Relaxed crystal structures

Zr3NbN (Pm-3m), relaxed in r2SCAN:
{"group": "Pm-3m", "cell": {"a": 4.497}, "sites": [["Zr", "3c", 0, 0.5, 0.5], ["Nb", "1a", 0, 0, 0], ["N", "1b", 0.5, 0.5, 0.5]]}

Ti3TaN (Pm-3m), relaxed in r2SCAN:
{"group": "Pm-3m", "cell": {"a": 4.164}, "sites": [["Ti", "3c", 0, 0.5, 0.5], ["Ta", "1a", 0, 0, 0], ["N", "1b", 0.5, 0.5, 0.5]]}

Ti3MoN (Pm-3m), relaxed in r2SCAN:
{"group": "Pm-3m", "cell": {"a": 4.118}, "sites": [["Ti", "3c", 0, 0.5, 0.5], ["Mo", "1a", 0, 0, 0], ["N", "1b", 0.5, 0.5, 0.5]]}

Hf3TaO (Pm-3m), relaxed in r2SCAN:
{"group": "Pm-3m", "cell": {"a": 4.436}, "sites": [["Hf", "3c", 0, 0.5, 0.5], ["Ta", "1a", 0, 0, 0], ["O", "1b", 0.5, 0.5, 0.5]]}

Hf3NbN (Pm-3m), relaxed in r2SCAN:
{"group": "Pm-3m", "cell": {"a": 4.446}, "sites": [["Hf", "3c", 0, 0.5, 0.5], ["Nb", "1a", 0, 0, 0], ["N", "1b", 0.5, 0.5, 0.5]]}

Hf3ZnN (Pm-3m), relaxed in r2SCAN:
{"group": "Pm-3m", "cell": {"a": 4.369}, "sites": [["Hf", "3c", 0, 0.5, 0.5], ["Zn", "1a", 0, 0, 0], ["N", "1b", 0.5, 0.5, 0.5]]}

HfTi3N (Pm-3m), relaxed in r2SCAN:
{"group": "Pm-3m", "cell": {"a": 4.223}, "sites": [["Ti", "3c", 0, 0.5, 0.5], ["Hf", "1a", 0, 0, 0], ["N", "1b", 0.5, 0.5, 0.5]]}

Ti3TaO (Pm-3m), relaxed in r2SCAN:
{"group": "Pm-3m", "cell": {"a": 4.16}, "sites": [["Ti", "3c", 0, 0.5, 0.5], ["Ta", "1a", 0, 0, 0], ["O", "1b", 0.5, 0.5, 0.5]]}

Ti3WO (Pm-3m), relaxed in r2SCAN:
{"group": "Pm-3m", "cell": {"a": 4.112}, "sites": [["Ti", "3c", 0, 0.5, 0.5], ["W", "1a", 0, 0, 0], ["O", "1b", 0.5, 0.5, 0.5]]}

Ti3WC (Pm-3m), relaxed in r2SCAN:
{"group": "Pm-3m", "cell": {"a": 4.164}, "sites": [["Ti", "3c", 0, 0.5, 0.5], ["W", "1a", 0, 0, 0], ["C", "1b", 0.5, 0.5, 0.5]]}

HfTi3O (Pm-3m), relaxed in PBEsol:
{"group": "Pm-3m", "cell": {"a": 4.179}, "sites": [["Ti", "3c", 0, 0.5, 0.5], ["Hf", "1a", 0, 0, 0], ["O", "1b", 0.5, 0.5, 0.5]]}

Hf3TaN (Pm-3m), relaxed in r2SCAN:
{"group": "Pm-3m", "cell": {"a": 4.44}, "sites": [["Hf", "3c", 0, 0.5, 0.5], ["Ta", "1a", 0, 0, 0], ["N", "1b", 0.5, 0.5, 0.5]]}
